Relaxed structures: BeCu2BrCl3

Biaxial strain was applied to BeCu2BrCl3 in the (010) plane. Positive strain is tensile. Indices refer to the conventional cell of the ordered crystal (Cm). On the tetragonal axes of the simpler crystal in which Br and Cl aren't told apart, (010) is of the type {110}. The atoms and the rest of the lattice relaxed, so that the only stress is the imposed one.

BeCu2BrCl3 (Cm), relaxed in HSE06:
{"group": "Cm", "cell": {"a": 7.845, "b": 7.978, "c": 6.213, "beta": 127.42}, "sites": [["Be", "2a", 0.0104, 0, 0.0072], ["Br", "2a", 0.1587, 0.5, 0.7779], ["Cl", "2a", 0.094, 0, 0.7572], ["Cl", "4b", 0.1211, 0.2115, 0.2339], ["Cu", "4b", 0.4974, 0.2527, 0.495]]}

BeCu2BrCl3 (Cm), -0.8% biaxial strain in the (010) plane, relaxed in HSE06:
{"group": "Cm", "cell": {"a": 7.778, "b": 8.04, "c": 6.163, "beta": 127.43}, "sites": [["Be", "2a", 0.0102, 0, 0.007], ["Br", "2a", 0.1562, 0.5, 0.7771], ["Cl", "2a", 0.0955, 0, 0.7562], ["Cl", "4b", 0.1202, 0.2109, 0.2321], ["Cu", "4b", 0.4988, 0.2528, 0.4978]]}

BeCu2BrCl3 (Cm), -0.8% biaxial strain in the (010) plane, relaxed in PBEsol:
{"group": "Cm", "cell": {"a": 7.502, "b": 7.761, "c": 6.047, "beta": 126.87}, "sites": [["Be", "2a", 0.0107, 0, 0.0072], ["Br", "2a", 0.1478, 0.5, 0.7766], ["Cl", "2a", 0.1076, 0, 0.7596], ["Cl", "4b", 0.1193, 0.2198, 0.2312], ["Cu", "4b", 0.4977, 0.2556, 0.4971]]}

BeCu2BrCl3 (Cm), -0.8% biaxial strain in the (010) plane, relaxed in r2SCAN:
{"group": "Cm", "cell": {"a": 7.587, "b": 7.86, "c": 6.121, "beta": 126.89}, "sites": [["Be", "2a", 0.4891, 0.5, 0.9928], ["Br", "2a", 0.3505, 0, 0.2252], ["Cl", "2a", 0.3931, 0.5, 0.2384], ["Cl", "4b", 0.3814, 0.2827, 0.7695], ["Cu", "4b", 0.0023, 0.2441, 0.5023]]}

BeCu2BrCl3 (Cm), -1.6% biaxial strain in the (010) plane, relaxed in HSE06:
{"group": "Cm", "cell": {"a": 7.715, "b": 8.101, "c": 6.113, "beta": 127.43}, "sites": [["Be", "2a", 0.0101, 0, 0.0068], ["Br", "2a", 0.1539, 0.5, 0.7765], ["Cl", "2a", 0.0968, 0, 0.7551], ["Cl", "4b", 0.1194, 0.2103, 0.2303], ["Cu", "4b", 0.0002, 0.2471, 0.5005]]}

BeCu2BrCl3 (Cm), -1.6% biaxial strain in the (010) plane, relaxed in PBEsol:
{"group": "Cm", "cell": {"a": 7.442, "b": 7.823, "c": 5.998, "beta": 126.87}, "sites": [["Be", "2a", 0.0106, 0, 0.0071], ["Br", "2a", 0.1455, 0.5, 0.7761], ["Cl", "2a", 0.109, 0, 0.7588], ["Cl", "4b", 0.1182, 0.2193, 0.2289], ["Cu", "4b", 0.4993, 0.2555, 0.5002]]}

BeCu2BrCl3 (Cm), -1.6% biaxial strain in the (010) plane, relaxed in r2SCAN:
{"group": "Cm", "cell": {"a": 7.526, "b": 7.927, "c": 6.072, "beta": 126.89}, "sites": [["Be", "2a", 0.0109, 0, 0.007], ["Br", "2a", 0.147, 0.5, 0.7736], ["Cl", "2a", 0.1084, 0, 0.7606], ["Cl", "4b", 0.1175, 0.2166, 0.2283], ["Cu", "4b", 0.4993, 0.2561, 0.5011]]}

BeCu2BrCl3 (Cm), -2.4% biaxial strain in the (010) plane, relaxed in HSE06:
{"group": "Cm", "cell": {"a": 7.652, "b": 8.162, "c": 6.063, "beta": 127.43}, "sites": [["Be", "2a", 0.49, 0.5, 0.9934], ["Br", "2a", 0.3484, 0, 0.2242], ["Cl", "2a", 0.4019, 0.5, 0.2459], ["Cl", "4b", 0.3815, 0.2902, 0.7717], ["Cu", "4b", 0.4984, 0.2529, 0.4966]]}

BeCu2BrCl3 (Cm), -2.4% biaxial strain in the (010) plane, relaxed in PBEsol:
{"group": "Cm", "cell": {"a": 7.381, "b": 7.885, "c": 5.949, "beta": 126.87}, "sites": [["Be", "2a", 0.4894, 0.5, 0.9929], ["Br", "2a", 0.3569, 0, 0.2247], ["Cl", "2a", 0.3894, 0.5, 0.242], ["Cl", "4b", 0.383, 0.2812, 0.7736], ["Cu", "4b", 0.4991, 0.2555, 0.4966]]}

BeCu2BrCl3 (Cm), -2.4% biaxial strain in the (010) plane, relaxed in r2SCAN:
{"group": "Cm", "cell": {"a": 7.465, "b": 7.994, "c": 6.023, "beta": 126.89}, "sites": [["Be", "2a", 0.4892, 0.5, 0.9931], ["Br", "2a", 0.3554, 0, 0.2274], ["Cl", "2a", 0.3903, 0.5, 0.2406], ["Cl", "4b", 0.3835, 0.2841, 0.774], ["Cu", "4b", 0.499, 0.2561, 0.4955]]}

BeCu2BrCl3 (Cm), -2.4% biaxial strain in the (010) plane, other dimensions held, relaxed in HSE06:
{"group": "Cm", "cell": {"a": 7.652, "b": 7.983, "c": 6.063, "beta": 127.43}, "sites": [["Be", "2a", 0.4898, 0.5, 0.9934], ["Br", "2a", 0.347, 0, 0.2205], ["Cl", "2a", 0.3968, 0.5, 0.2401], ["Cl", "4b", 0.3823, 0.2858, 0.7725], ["Cu", "4b", 0.0009, 0.2467, 0.5005]]}

BeCu2BrCl3 (Cm), -2.4% biaxial strain in the (010) plane, other dimensions held, relaxed in PBEsol:
{"group": "Cm", "cell": {"a": 7.381, "b": 7.699, "c": 5.949, "beta": 126.87}, "sites": [["Be", "2a", 0.4891, 0.5, 0.9931], ["Br", "2a", 0.3554, 0, 0.2212], ["Cl", "2a", 0.3826, 0.5, 0.2345], ["Cl", "4b", 0.3842, 0.2763, 0.7746], ["Cu", "4b", 0.0023, 0.2434, 0.501]]}

BeCu2BrCl3 (Cm), -2.4% biaxial strain in the (010) plane, other dimensions held, relaxed in r2SCAN:
{"group": "Cm", "cell": {"a": 7.465, "b": 7.792, "c": 6.023, "beta": 126.89}, "sites": [["Be", "2a", 0.4889, 0.5, 0.9931], ["Br", "2a", 0.3537, 0, 0.2239], ["Cl", "2a", 0.3835, 0.5, 0.2327], ["Cl", "4b", 0.3845, 0.279, 0.7746], ["Cu", "4b", 0.0025, 0.2428, 0.5006]]}
